Relaxed structures from a DFT study of the aqueous cleavage of the Ge-H bond of GeH(SiH3)2-H (a cluster model of SiGe) by OH⁻; 3 further explicit waters

They can include metastable forms and fragments. Learned potentials proposed many of the starting structures.

The reactants' complex (1 Ge, 15 H, 4 O and 2 Si atoms, charge -1, singlet), relaxed in B3LYP-D4 in a continuum of water:
22
pbc="F F F"
Si -1.206 2.002 1.284
Ge -1.051 -0.355 1.653
Si -2.042 -1.602 -0.13
H -1.794 -0.694 2.966
O 0.034 1.137 -2.802
O 2.426 1.243 0.665
O 1.896 -0.136 -1.493
O 1.557 -2.504 -0.439
H -2.628 2.423 1.395
H -0.413 2.757 2.289
H -0.721 2.363 -0.072
H 0.422 -0.774 1.852
H -3.493 -1.281 -0.198
H -1.423 -1.253 -1.431
H -1.899 -3.064 0.099
H -0.374 1.722 -2.147
H 2.224 0.705 -0.175
H 2.032 0.727 1.383
H 2.701 -0.151 -2.031
H 1.689 -1.584 -0.853
H 0.763 0.645 -2.289
H 1.3 -2.323 0.476

The products' complex (1 Ge, 15 H, 4 O and 2 Si atoms, charge -1, singlet), relaxed in B3LYP-D4 in a continuum of water:
22
pbc="F F F"
Si 2.47 1.01 -1.228
Ge 0.485 -0.282 -0.803
Si 1.06 -2.492 -0.047
H -2.566 -1.559 -0.25
O -0.523 0.544 0.415
O -2.739 1.593 -0.478
O 0.551 2.682 1.454
O -1.193 -0.934 2.454
H 3.269 0.399 -2.327
H 2.133 2.404 -1.627
H 3.333 1.072 -0.018
H -0.316 -0.402 -2.135
H 1.823 -2.423 1.228
H 1.919 -3.176 -1.054
H -0.143 -3.337 0.178
H 0.547 3.342 0.746
H -2.52 2.514 -0.68
H -1.868 1.189 -0.149
H 0.139 1.855 1.037
H -3.099 -2.055 -0.473
H -1.825 -1.578 2.105
H -0.937 -0.368 1.651
